Relaxed structures: In0.8125Ga0.1875As0.6875P0.3125/In0.25Al0.75As on InP(001)

Each layer is strained to the substrate's lattice, and an alloy is one quasirandom cell.

A superlattice of the two layers (Al17As42Ga5In26P6), relaxed in r2SCAN:
96
Lattice="8.3226 0 0 0 8.3226 0 0 0 34.9286" pbc="T T T"
In 4.21 8.315 0.712
In 8.263 8.312 0.7
Ga 4.174 4.179 0.814
In 8.314 4.174 0.769
P 2.175 4.151 2.126
As 2.073 0.024 2.185
As 6.158 4.249 2.295
As 6.24 8.231 2.34
In 2.103 2.143 3.714
In 2.103 6.195 3.655
In 6.232 2.084 3.784
Ga 6.226 6.237 3.754
As 8.254 6.238 5.141
As 4.234 6.251 5.186
As 0.017 2.078 5.302
As 4.153 2.071 5.331
In 4.198 4.207 6.806
In 8.288 4.215 6.78
In 0.012 8.263 6.824
In 4.145 8.275 6.848
As 2.072 4.178 8.295
P 2.078 8.298 8.322
As 6.254 4.274 8.407
As 6.239 8.207 8.429
In 2.061 2.05 9.808
In 6.271 2.096 9.85
In 2.092 6.264 9.839
Ga 6.234 6.22 9.898
P 8.238 6.244 11.198
P 0.011 2.076 11.314
P 4.245 6.16 11.259
As 4.161 2.172 11.381
In 0.025 4.201 12.723
Ga 4.147 4.256 12.712
In 4.196 8.245 12.746
In 8.285 8.282 12.719
P 2.203 4.213 14.09
As 6.135 4.27 14.173
As 2.074 8.302 14.242
As 6.247 8.214 14.345
In 2.143 2.18 15.648
In 6.199 2.133 15.687
In 2.121 6.167 15.726
Ga 6.208 6.186 15.717
As 8.215 6.104 17.126
As 0.008 2.217 17.168
As 4.17 2.093 17.317
As 4.276 6.225 17.253
Al 4.213 4.17 18.64
Al 8.269 4.168 18.624
Al 4.213 8.31 18.612
In 8.274 8.314 18.55
As 2.075 4.185 19.876
As 2.167 8.303 19.934
As 6.159 0.013 20.129
As 6.244 4.15 20.084
In 2.091 2.097 21.452
Al 6.229 2.089 21.497
In 2.09 6.228 21.493
Al 6.232 6.235 21.453
As 8.234 2.078 22.941
As 4.28 6.235 22.937
As 8.205 6.244 22.918
As 4.248 2.085 22.962
Al 4.202 4.174 24.281
Al 8.274 4.175 24.277
Al 4.204 8.307 24.287
Al 8.277 8.308 24.281
As 2.084 4.259 25.554
As 2.078 8.224 25.571
As 6.243 0 25.702
As 6.23 4.16 25.686
In 2.095 2.087 27.042
Al 6.228 2.089 27.043
Al 2.091 6.232 27.032
Al 6.23 6.232 27.043
As 4.172 6.248 28.432
As 8.312 6.161 28.371
As 4.274 2.072 28.52
As 8.21 2.16 28.457
Al 4.202 4.178 29.819
Al 8.27 4.179 29.831
Al 4.208 8.305 29.852
In 8.255 8.301 29.906
As 2.08 4.15 31.068
As 2.195 0.012 31.22
As 6.228 4.184 31.268
As 6.098 8.309 31.436
In 2.127 2.133 32.732
Al 6.199 2.14 32.707
In 2.122 6.192 32.689
Al 6.197 6.19 32.735
As 8.211 2.104 34.1
As 8.234 6.221 34.081
As 4.28 2.22 34.244
As 4.246 6.109 34.222
